Relaxed structures from a DFT study of O on N's site at the threading edge (a-type) dislocation in GaN (P63mc)

They can include metastable forms and reference structures, such as a clean host or a free molecule. Learned potentials proposed many of the starting structures, and made any amorphous part.

The defect in the dipole's cell (Ga340N339O, charge +1), relaxed in r2SCAN:
680
Lattice="27.1054 0 -0.0001 1.511 27.6512 -0.0001 0 0 10.3674" pbc="T T T"
Ga 26.245 1.755 -0.001
Ga 2.552 1.936 -0.001
Ga 4.12 4.736 0
Ga 7.867 4.753 0
Ga 17.974 9.808 0.001
Ga 21.074 9.774 0.001
Ga 14.912 9.944 0
Ga 24.165 9.851 0.001
Ga 27.194 10.045 0
Ga 11.896 10.13 0.001
Ga 19.52 12.544 0.001
Ga 22.58 12.566 0.001
Ga 16.498 12.694 0.001
Ga 25.588 12.765 0
Ga 13.503 12.896 0.001
Ga 10.528 13.121 0.002
Ga 4.451 13.264 -0.001
Ga 7.514 13.283 0.001
Ga 21.039 15.257 -0.001
Ga 18.055 15.423 0
Ga 24.018 15.466 -0.001
Ga 15.082 15.664 0.002
Ga 26.978 15.767 0
Ga 12.083 15.86 0.005
Ga 2.892 15.972 0.003
Ga 9.047 16.006 0.008
Ga 5.967 16.052 0.004
Ga 16.737 18.417 0.005
Ga 25.325 18.478 0.004
Ga 13.706 18.604 0.007
Ga 1.266 18.683 0.004
Ga 10.625 18.737 0.014
Ga 4.372 18.794 0.006
Ga 7.506 18.806 0.013
Ga 18.855 21.112 0.001
Ga 23.207 21.134 0
Ga 15.583 21.288 0.001
Ga 26.495 21.333 -0.001
Ga 2.647 21.49 0.002
Ga 9.118 21.542 0.015
Ga 12.351 21.452 0.009
Ga 5.881 21.563 0.01
Ga 21.033 23.7 0.006
Ga 17.533 23.898 0.005
Ga 24.542 23.916 0.005
Ga 14.155 24.081 0.003
Ga 27.941 24.102 0.001
Ga 4.186 24.247 0.003
Ga 10.82 24.232 0.007
Ga 7.496 24.29 0.007
Ga 19.348 26.495 -0.001
Ga 22.719 26.497 -0.001
Ga 15.946 26.664 0.002
Ga 26.136 26.667 0.002
Ga 2.437 26.845 0.001
Ga 12.559 26.841 0.001
Ga 5.83 26.996 0
Ga 9.176 26.995 0
N 17.977 9.817 1.946
N 21.077 9.78 1.945
N 24.171 9.86 1.944
N 14.905 9.957 1.947
N 11.877 10.147 1.946
N 27.211 10.055 1.943
N 3.036 10.377 1.924
N 8.943 10.42 1.925
N 5.989 10.651 1.9
N 19.526 12.562 1.936
N 22.573 12.583 1.936
N 16.503 12.707 1.942
N 25.582 12.777 1.939
N 13.508 12.918 1.946
N 1.436 13.069 1.937
N 10.533 13.138 1.94
N 4.439 13.295 1.93
N 7.527 13.316 1.931
N 21.037 15.295 1.919
N 18.047 15.431 1.932
N 24.022 15.473 1.931
N 15.083 15.687 1.945
N 26.974 15.784 1.941
N 12.087 15.883 1.946
N 2.887 15.992 1.941
N 9.058 16.034 1.945
N 5.971 16.071 1.943
N 19.572 18.111 1.91
N 22.487 18.127 1.91
N 16.692 18.442 1.941
N 25.364 18.499 1.939
N 13.684 18.623 1.948
N 1.285 18.697 1.944
N 4.383 18.803 1.949
N 18.588 21.156 1.93
N 23.465 21.175 1.93
N 26.579 21.342 1.949
N 19.521 1.532 1.963
N 16.192 1.588 1.964
N 22.857 1.575 1.964
N 12.817 1.745 1.964
N 26.25 1.725 1.964
N 2.561 1.908 1.966
N 9.421 1.923 1.967
N 5.995 2.085 1.973
N 17.881 4.279 1.959
N 21.164 4.265 1.959
N 24.473 4.335 1.96
N 14.585 4.371 1.96
N 0.731 4.494 1.963
N 11.241 4.535 1.963
N 4.169 4.706 1.971
N 7.817 4.725 1.972
N 19.524 7.01 1.953
N 22.734 7.031 1.953
N 16.322 7.075 1.954
N 25.956 7.144 1.954
N 13.12 7.213 1.955
N 2.093 7.361 1.952
N 9.892 7.413 1.953
N 5.212 7.796 1.951
N 6.78 7.807 1.952
N 7.51 18.824 1.954
N 10.623 18.76 1.954
N 15.491 21.301 1.951
N 12.314 21.448 1.959
N 2.678 21.484 1.954
N 9.114 21.538 1.966
N 5.9 21.551 1.96
N 21.03 23.639 1.982
N 17.513 23.885 1.97
N 24.557 23.9 1.969
N 14.136 24.062 1.963
N 27.955 24.081 1.962
N 4.198 24.222 1.963
N 10.806 24.209 1.965
N 7.509 24.267 1.966
N 19.35 26.461 1.97
N 22.714 26.461 1.97
N 15.94 26.637 1.966
N 26.14 26.636 1.966
N 2.443 26.813 1.964
N 12.553 26.813 1.964
N 5.832 26.965 1.967
N 9.18 26.966 1.967
Ga 19.916 19.935 2.494
Ga 22.142 19.95 2.495
Ga 17.851 0.675 2.591
Ga 21.192 0.674 2.591
Ga 14.473 0.829 2.592
Ga 24.584 0.825 2.592
Ga 0.886 1.002 2.593
Ga 11.086 1.008 2.592
Ga 4.306 1.174 2.59
Ga 7.68 1.177 2.59
Ga 16.218 3.439 2.591
Ga 19.52 3.382 2.591
Ga 22.83 3.424 2.591
Ga 12.882 3.59 2.591
Ga 26.185 3.566 2.592
Ga 2.482 3.752 2.596
Ga 9.499 3.771 2.595
Ga 5.994 3.969 2.595
Ga 17.908 6.124 2.592
Ga 21.135 6.108 2.592
Ga 14.686 6.217 2.591
Ga 24.373 6.177 2.591
Ga 0.528 6.333 2.59
Ga 11.449 6.378 2.59
Ga 3.818 6.532 2.591
Ga 8.174 6.554 2.592
Ga 19.52 8.849 2.594
Ga 16.402 8.917 2.595
Ga 22.65 8.869 2.594
Ga 25.757 8.981 2.595
Ga 13.324 9.057 2.595
Ga 1.7 9.187 2.596
Ga 10.292 9.246 2.596
Ga 4.611 9.553 2.589
Ga 7.378 9.569 2.589
Ga 17.98 11.648 2.594
Ga 21.058 11.608 2.593
Ga 24.131 11.69 2.593
Ga 14.946 11.798 2.594
Ga 27.151 11.896 2.592
Ga 11.947 11.996 2.593
Ga 3.006 12.197 2.592
Ga 8.973 12.238 2.593
Ga 5.987 12.405 2.592
Ga 19.513 14.377 2.59
Ga 22.574 14.398 2.59
Ga 16.501 14.538 2.592
Ga 25.581 14.606 2.59
Ga 13.527 14.763 2.593
Ga 1.436 14.897 2.592
Ga 10.531 14.965 2.595
Ga 4.444 15.096 2.594
Ga 7.506 15.116 2.596
Ga 21.037 17.09 2.575
Ga 18.06 17.247 2.587
Ga 24.013 17.289 2.587
Ga 15.135 17.53 2.593
Ga 26.935 17.618 2.592
Ga 12.121 17.714 2.595
Ga 2.857 17.811 2.594
Ga 9.052 17.85 2.597
Ga 5.946 17.886 2.596
Ga 16.987 20.262 2.587
Ga 25.079 20.312 2.587
Ga 13.867 20.451 2.589
Ga 28.217 20.518 2.588
Ga 4.299 20.627 2.592
Ga 7.497 20.648 2.591
Ga 10.699 20.585 2.589
Ga 19.163 22.913 2.593
Ga 22.905 22.93 2.593
Ga 15.769 23.121 2.586
Ga 26.313 23.157 2.587
Ga 2.556 23.313 2.59
Ga 12.44 23.283 2.59
Ga 5.858 23.388 2.592
Ga 9.145 23.382 2.588
Ga 21.032 25.546 2.589
Ga 17.602 25.721 2.591
Ga 24.47 25.732 2.592
Ga 14.21 25.9 2.591
Ga 27.882 25.913 2.592
Ga 4.163 26.066 2.591
Ga 7.504 26.119 2.591
Ga 10.839 26.06 2.591
N 17.912 6.127 4.545
N 21.128 6.114 4.545
N 14.71 6.216 4.544
N 24.349 6.182 4.544
N 0.448 6.323 4.54
N 11.534 6.364 4.541
N 3.561 6.489 4.521
N 8.438 6.509 4.521
N 19.516 8.843 4.538
N 16.403 8.907 4.538
N 22.644 8.863 4.537
N 13.341 9.042 4.537
N 25.742 8.969 4.535
N 1.663 9.167 4.531
N 10.333 9.223 4.533
N 4.539 9.539 4.501
N 7.454 9.556 4.502
N 17.968 11.633 4.533
N 21.056 11.595 4.532
N 24.14 11.674 4.531
N 14.938 11.784 4.536
N 27.158 11.882 4.532
N 11.943 11.978 4.537
N 3.004 12.193 4.523
N 8.979 12.235 4.525
N 5.989 12.372 4.512
N 19.5 14.35 4.522
N 22.588 14.371 4.521
N 16.493 14.528 4.531
N 25.591 14.597 4.528
N 13.517 14.748 4.538
N 1.445 14.889 4.531
N 10.523 14.959 4.536
N 4.453 15.083 4.529
N 7.5 15.104 4.531
N 21.038 17.014 4.492
N 18.083 17.246 4.516
N 23.991 17.289 4.515
N 15.147 17.519 4.538
N 26.921 17.611 4.535
N 12.119 17.71 4.544
N 2.857 17.807 4.538
N 9.049 17.848 4.543
N 5.949 17.887 4.541
N 20.246 19.858 4.543
N 21.815 19.869 4.543
N 17.132 20.252 4.545
N 24.934 20.305 4.544
N 28.178 20.521 4.547
N 4.295 20.634 4.549
N 17.846 0.697 4.558
N 21.195 0.698 4.558
N 14.471 0.85 4.556
N 24.584 0.852 4.556
N 0.886 1.028 4.557
N 11.085 1.026 4.557
N 4.313 1.202 4.561
N 7.675 1.201 4.561
N 19.519 3.397 4.552
N 22.828 3.442 4.552
N 16.217 3.454 4.552
N 12.888 3.602 4.552
N 26.177 3.584 4.552
N 2.47 3.764 4.56
N 9.512 3.778 4.56
N 5.996 4.024 4.572
N 13.903 20.452 4.551
N 10.702 20.591 4.565
N 7.504 20.655 4.565
N 19.208 22.939 4.565
N 22.859 22.958 4.564
N 15.783 23.13 4.557
N 26.297 23.17 4.556
N 2.554 23.33 4.554
N 12.44 23.293 4.556
N 5.862 23.4 4.554
N 9.145 23.383 4.569
N 21.032 25.578 4.566
N 17.604 25.74 4.559
N 24.467 25.755 4.559
N 14.208 25.918 4.557
N 27.882 25.939 4.556
N 4.169 26.09 4.557
N 7.506 26.13 4.557
N 10.833 26.073 4.558
Ga 4.884 7.714 5.084
Ga 7.11 7.729 5.086
Ga 9.118 21.542 5.099
Ga 16.191 1.615 5.182
Ga 19.521 1.556 5.182
Ga 22.859 1.605 5.183
Ga 12.822 1.771 5.182
Ga 26.245 1.755 5.183
Ga 2.552 1.936 5.182
Ga 9.428 1.948 5.182
Ga 5.994 2.123 5.179
Ga 17.882 4.294 5.181
Ga 21.162 4.282 5.181
Ga 14.593 4.386 5.179
Ga 24.464 4.355 5.18
Ga 0.709 4.51 5.177
Ga 11.264 4.546 5.177
Ga 4.12 4.736 5.184
Ga 7.867 4.753 5.184
Ga 19.522 7.015 5.181
Ga 22.719 7.037 5.181
Ga 16.335 7.076 5.181
Ga 25.91 7.146 5.179
Ga 13.167 7.21 5.178
Ga 1.945 7.352 5.179
Ga 10.043 7.401 5.179
Ga 17.974 9.808 5.185
Ga 21.074 9.774 5.184
Ga 14.912 9.944 5.184
Ga 24.165 9.851 5.185
Ga 27.194 10.045 5.184
Ga 11.896 10.13 5.184
Ga 3.012 10.375 5.179
Ga 8.969 10.414 5.179
Ga 5.989 10.573 5.167
Ga 19.52 12.544 5.185
Ga 22.58 12.566 5.185
Ga 16.498 12.694 5.184
Ga 25.588 12.765 5.183
Ga 13.503 12.896 5.185
Ga 1.442 13.057 5.182
Ga 10.528 13.121 5.185
Ga 4.45 13.264 5.183
Ga 7.514 13.283 5.184
Ga 21.039 15.257 5.183
Ga 18.055 15.423 5.183
Ga 24.018 15.466 5.183
Ga 15.083 15.664 5.185
Ga 26.978 15.767 5.184
Ga 12.083 15.859 5.187
Ga 2.892 15.972 5.186
Ga 9.047 16.007 5.188
Ga 5.967 16.051 5.186
Ga 19.649 18.094 5.181
Ga 22.416 18.111 5.181
Ga 16.738 18.417 5.188
Ga 25.325 18.478 5.188
Ga 13.707 18.604 5.189
Ga 1.266 18.683 5.188
Ga 10.626 18.736 5.187
Ga 4.372 18.793 5.188
Ga 7.505 18.803 5.186
Ga 18.855 21.112 5.185
Ga 23.207 21.134 5.184
Ga 15.584 21.288 5.182
Ga 26.494 21.333 5.183
Ga 2.646 21.49 5.184
Ga 12.353 21.453 5.182
Ga 5.879 21.563 5.183
Ga 21.033 23.7 5.189
Ga 17.533 23.898 5.188
Ga 24.542 23.916 5.189
Ga 14.154 24.08 5.184
Ga 27.941 24.102 5.185
Ga 4.187 24.247 5.184
Ga 10.821 24.233 5.181
Ga 7.495 24.291 5.181
Ga 19.348 26.495 5.183
Ga 22.719 26.497 5.183
Ga 15.946 26.664 5.185
Ga 26.136 26.667 5.186
Ga 2.437 26.845 5.184
Ga 12.559 26.842 5.182
Ga 5.829 26.997 5.181
Ga 9.176 26.996 5.182
N 19.521 1.532 7.147
N 16.191 1.587 7.148
N 22.857 1.575 7.148
N 12.816 1.744 7.147
N 26.251 1.725 7.147
N 17.881 4.279 7.143
N 21.164 4.265 7.143
N 24.473 4.335 7.144
N 14.585 4.371 7.144
N 0.732 4.494 7.146
N 11.241 4.534 7.147
N 19.524 7.01 7.137
N 22.734 7.031 7.137
N 16.322 7.075 7.138
N 25.956 7.144 7.138
N 13.12 7.213 7.139
N 2.094 7.361 7.135
N 9.892 7.413 7.137
N 5.212 7.796 7.134
N 6.78 7.807 7.135
N 17.976 9.817 7.129
N 21.077 9.78 7.128
N 24.171 9.86 7.128
N 14.905 9.957 7.131
N 11.877 10.147 7.13
N 27.212 10.055 7.126
N 3.036 10.378 7.107
N 8.943 10.42 7.108
N 5.989 10.651 7.084
N 19.525 12.562 7.12
N 22.573 12.583 7.119
N 16.502 12.708 7.125
N 25.582 12.777 7.122
N 13.508 12.919 7.129
N 1.437 13.069 7.121
N 10.533 13.138 7.124
N 4.439 13.296 7.114
N 7.527 13.316 7.115
N 21.036 15.295 7.103
N 18.046 15.432 7.116
N 24.023 15.473 7.114
N 15.081 15.689 7.129
N 26.975 15.785 7.124
N 12.084 15.884 7.129
N 2.888 15.993 7.124
N 9.058 16.035 7.128
N 5.974 16.073 7.125
N 19.572 18.111 7.093
N 22.487 18.127 7.093
N 16.69 18.443 7.125
N 25.365 18.499 7.123
N 13.68 18.626 7.132
N 1.287 18.697 7.128
N 4.388 18.805 7.132
N 7.521 18.83 7.133
N 10.612 18.766 7.133
N 18.587 21.156 7.113
N 23.465 21.175 7.113
N 15.49 21.303 7.133
N 26.58 21.342 7.133
N 2.68 21.486 7.137
O 9.114 21.536 7.141
N 12.307 21.454 7.137
N 5.907 21.557 7.139
N 14.135 24.061 7.146
N 27.955 24.081 7.145
N 4.2 24.222 7.146
N 10.804 24.195 7.145
N 7.51 24.253 7.145
N 15.939 26.636 7.149
N 26.14 26.636 7.149
N 2.443 26.812 7.148
N 12.552 26.808 7.147
N 5.833 26.961 7.149
N 2.562 1.907 7.15
N 9.421 1.921 7.15
N 5.995 2.083 7.157
N 4.169 4.705 7.155
N 7.817 4.724 7.156
N 21.03 23.638 7.166
N 17.512 23.886 7.153
N 24.557 23.9 7.153
N 19.35 26.461 7.154
N 22.714 26.461 7.154
N 9.18 26.961 7.151
Ga 19.916 19.936 7.677
Ga 22.142 19.95 7.678
Ga 17.851 0.675 7.775
Ga 21.192 0.674 7.775
Ga 14.473 0.829 7.776
Ga 24.584 0.825 7.776
Ga 0.886 1.002 7.777
Ga 11.085 1.006 7.776
Ga 4.307 1.173 7.774
Ga 7.68 1.176 7.774
Ga 16.218 3.439 7.775
Ga 19.52 3.382 7.775
Ga 22.83 3.424 7.775
Ga 12.881 3.589 7.775
Ga 26.185 3.566 7.775
Ga 2.482 3.752 7.779
Ga 9.499 3.77 7.779
Ga 5.994 3.968 7.779
Ga 17.908 6.124 7.775
Ga 21.135 6.108 7.775
Ga 14.686 6.217 7.775
Ga 24.373 6.177 7.775
Ga 0.529 6.332 7.774
Ga 11.449 6.378 7.774
Ga 3.818 6.532 7.775
Ga 8.174 6.553 7.776
Ga 19.52 8.849 7.777
Ga 16.402 8.917 7.778
Ga 22.65 8.869 7.778
Ga 25.757 8.981 7.779
Ga 13.324 9.057 7.779
Ga 1.7 9.187 7.78
Ga 10.292 9.246 7.78
Ga 4.611 9.553 7.773
Ga 7.378 9.569 7.773
Ga 17.98 11.649 7.778
Ga 21.058 11.608 7.776
Ga 24.131 11.691 7.777
Ga 14.946 11.799 7.778
Ga 27.151 11.896 7.775
Ga 11.947 11.996 7.777
Ga 3.007 12.197 7.775
Ga 8.973 12.238 7.777
Ga 5.987 12.405 7.776
Ga 19.513 14.377 7.774
Ga 22.574 14.398 7.774
Ga 16.501 14.538 7.775
Ga 25.582 14.606 7.774
Ga 13.527 14.763 7.777
Ga 1.436 14.898 7.776
Ga 10.53 14.964 7.779
Ga 4.445 15.096 7.779
Ga 7.507 15.114 7.78
Ga 21.036 17.09 7.759
Ga 18.059 17.248 7.77
Ga 24.013 17.289 7.77
Ga 15.134 17.53 7.777
Ga 26.935 17.618 7.776
Ga 12.121 17.71 7.78
Ga 2.857 17.811 7.779
Ga 9.052 17.844 7.789
Ga 5.946 17.882 7.781
Ga 16.987 20.262 7.771
Ga 25.079 20.312 7.771
Ga 10.761 20.547 7.804
Ga 13.872 20.451 7.774
Ga 28.217 20.518 7.772
Ga 4.293 20.627 7.778
Ga 7.434 20.613 7.805
Ga 19.163 22.913 7.777
Ga 22.905 22.93 7.777
Ga 15.77 23.122 7.771
Ga 26.313 23.157 7.77
Ga 2.555 23.314 7.774
Ga 12.446 23.285 7.781
Ga 5.852 23.391 7.784
Ga 9.145 23.45 7.799
Ga 21.032 25.546 7.773
Ga 17.602 25.721 7.775
Ga 24.47 25.732 7.775
Ga 14.211 25.899 7.776
Ga 27.881 25.913 7.776
Ga 4.162 26.066 7.776
Ga 7.502 26.122 7.776
Ga 10.841 26.063 7.775
N 17.846 0.697 9.742
N 21.195 0.698 9.742
N 14.471 0.85 9.739
N 24.584 0.852 9.739
N 0.886 1.028 9.741
N 11.085 1.025 9.74
N 4.313 1.201 9.744
N 7.675 1.2 9.745
N 19.519 3.397 9.736
N 22.828 3.442 9.736
N 16.217 3.454 9.736
N 12.888 3.602 9.736
N 26.177 3.584 9.736
N 2.47 3.764 9.743
N 9.512 3.778 9.743
N 17.912 6.127 9.729
N 21.128 6.114 9.728
N 14.709 6.216 9.727
N 24.349 6.182 9.727
N 0.448 6.323 9.724
N 11.534 6.364 9.725
N 3.561 6.489 9.704
N 8.438 6.509 9.705
N 19.516 8.843 9.722
N 16.403 8.907 9.722
N 22.644 8.863 9.721
N 13.341 9.042 9.721
N 25.742 8.969 9.719
N 1.663 9.167 9.715
N 10.333 9.223 9.717
N 4.539 9.539 9.685
N 7.454 9.556 9.686
N 17.968 11.633 9.716
N 21.056 11.595 9.715
N 24.141 11.674 9.715
N 14.938 11.784 9.719
N 27.159 11.882 9.716
N 11.943 11.978 9.721
N 3.004 12.193 9.707
N 8.979 12.235 9.709
N 5.989 12.372 9.696
N 19.5 14.35 9.705
N 22.588 14.371 9.705
N 16.493 14.528 9.714
N 25.591 14.597 9.712
N 13.516 14.749 9.721
N 1.445 14.89 9.715
N 10.523 14.959 9.72
N 4.454 15.084 9.712
N 7.5 15.104 9.715
N 21.038 17.014 9.676
N 18.083 17.246 9.699
N 23.991 17.289 9.699
N 15.147 17.519 9.721
N 26.922 17.611 9.718
N 12.117 17.712 9.725
N 2.858 17.807 9.721
N 9.049 17.848 9.729
N 5.952 17.889 9.723
N 20.246 19.858 9.727
N 21.815 19.869 9.726
N 17.131 20.252 9.729
N 24.935 20.305 9.728
N 13.901 20.453 9.733
N 28.178 20.521 9.73
N 4.297 20.635 9.732
N 10.696 20.594 9.73
N 7.509 20.66 9.729
N 19.208 22.939 9.749
N 22.859 22.958 9.748
N 15.783 23.129 9.741
N 26.297 23.17 9.739
N 2.554 23.329 9.737
N 12.44 23.292 9.742
N 5.861 23.4 9.741
N 9.144 23.376 9.732
N 21.032 25.578 9.75
N 17.604 25.74 9.743
N 24.467 25.755 9.743
N 14.208 25.918 9.74
N 27.882 25.939 9.74
N 4.169 26.089 9.741
N 7.506 26.128 9.739
N 10.832 26.071 9.74
N 5.996 4.024 9.756
Ga 4.884 7.713 10.268
Ga 7.11 7.729 10.269
Ga 16.191 1.615 10.366
Ga 19.521 1.556 10.366
Ga 22.859 1.605 10.366
Ga 12.822 1.771 10.366
Ga 9.428 1.948 10.366
Ga 5.994 2.123 10.363
Ga 17.882 4.294 10.365
Ga 21.162 4.282 10.365
Ga 14.593 4.386 10.363
Ga 24.464 4.355 10.363
Ga 0.709 4.51 10.361
Ga 11.264 4.546 10.36
Ga 19.522 7.015 10.365
Ga 22.72 7.037 10.365
Ga 16.334 7.076 10.364
Ga 25.91 7.146 10.363
Ga 13.167 7.21 10.362
Ga 1.945 7.352 10.363
Ga 10.043 7.401 10.363
Ga 3.012 10.375 10.362
Ga 8.969 10.414 10.363
Ga 5.989 10.573 10.351
Ga 1.443 13.057 10.366
Ga 19.649 18.094 10.364
Ga 22.415 18.111 10.365
